Relaxed structures: I4/mmm CaO2(001) on Fm-3m CaO(100)

1 cell of CaO2(001) on 1 of CaO(100), with [010] along [011]; the film is strained by +3.5% and +3.5% in the plane and −3.0% along its normal. The learned potential PET-MAD placed the film on the substrate, for up to three pairs of terminations. DFT then relaxed up to 6 Å on each side of the interface, with the rest of the substrate held and the rest of the film rigid, and the same atoms of each slab alone.

The interface (14 Ca and 20 O atoms), relaxed in r2SCAN+rVV10:
34
Lattice="3.3892 0 0 0 3.3892 0 0 0 50.4" pbc="T T F"
Ca 1.695 1.692 7.079
O 3.389 3.386 7.11
Ca 0.001 3.388 9.445
O 1.694 1.694 9.454
O 0 0 11.836
Ca 1.695 1.695 11.836
Ca 0 0 14.233
O 1.695 1.695 14.233
O 0 0 16.629
Ca 1.695 1.695 16.629
Ca 0 0 19.026
O 1.695 1.695 19.026
Ca 1.694 1.693 21.418
O 3.389 3.388 21.409
O 1.693 1.685 23.819
Ca 3.388 3.388 23.77
O 3.375 3.226 26.028
Ca 1.692 1.664 26.58
O 0.008 0.347 27.411
O 1.679 2 29.058
Ca 3.38 0.025 29.802
O 1.694 1.548 30.479
O 0.002 3.244 32.203
Ca 1.695 1.548 32.95
O 0 3.243 33.697
O 1.696 1.549 35.421
Ca 0 3.243 36.168
O 1.694 1.548 36.915
O 0.002 3.244 38.639
Ca 1.502 1.538 39.331
O 2.957 3.228 40.065
O 1.547 1.623 41.806
Ca 3.151 3.234 42.475
O 1.326 1.448 43.281

The strained slab of I4/mmm CaO2(001) alone (6 Ca and 12 O atoms), relaxed in r2SCAN+rVV10:
18
Lattice="3.3892 0 0 0 3.3892 0 0 0 30.72" pbc="T T F"
O 3.373 3.307 6.671
Ca 1.688 1.767 7.461
O 3.389 0.24 8.136
O 1.678 2 9.858
Ca 3.379 0.051 10.557
O 1.693 1.54 11.271
O 0.001 3.236 12.995
Ca 1.694 1.54 13.742
O 3.388 3.234 14.489
O 1.695 1.541 16.212
Ca 3.389 3.234 16.959
O 1.693 1.54 17.707
O 0.001 3.236 19.43
Ca 1.501 1.53 20.123
O 2.956 3.219 20.856
O 1.546 1.614 22.597
Ca 3.15 3.225 23.267
O 1.325 1.439 24.072
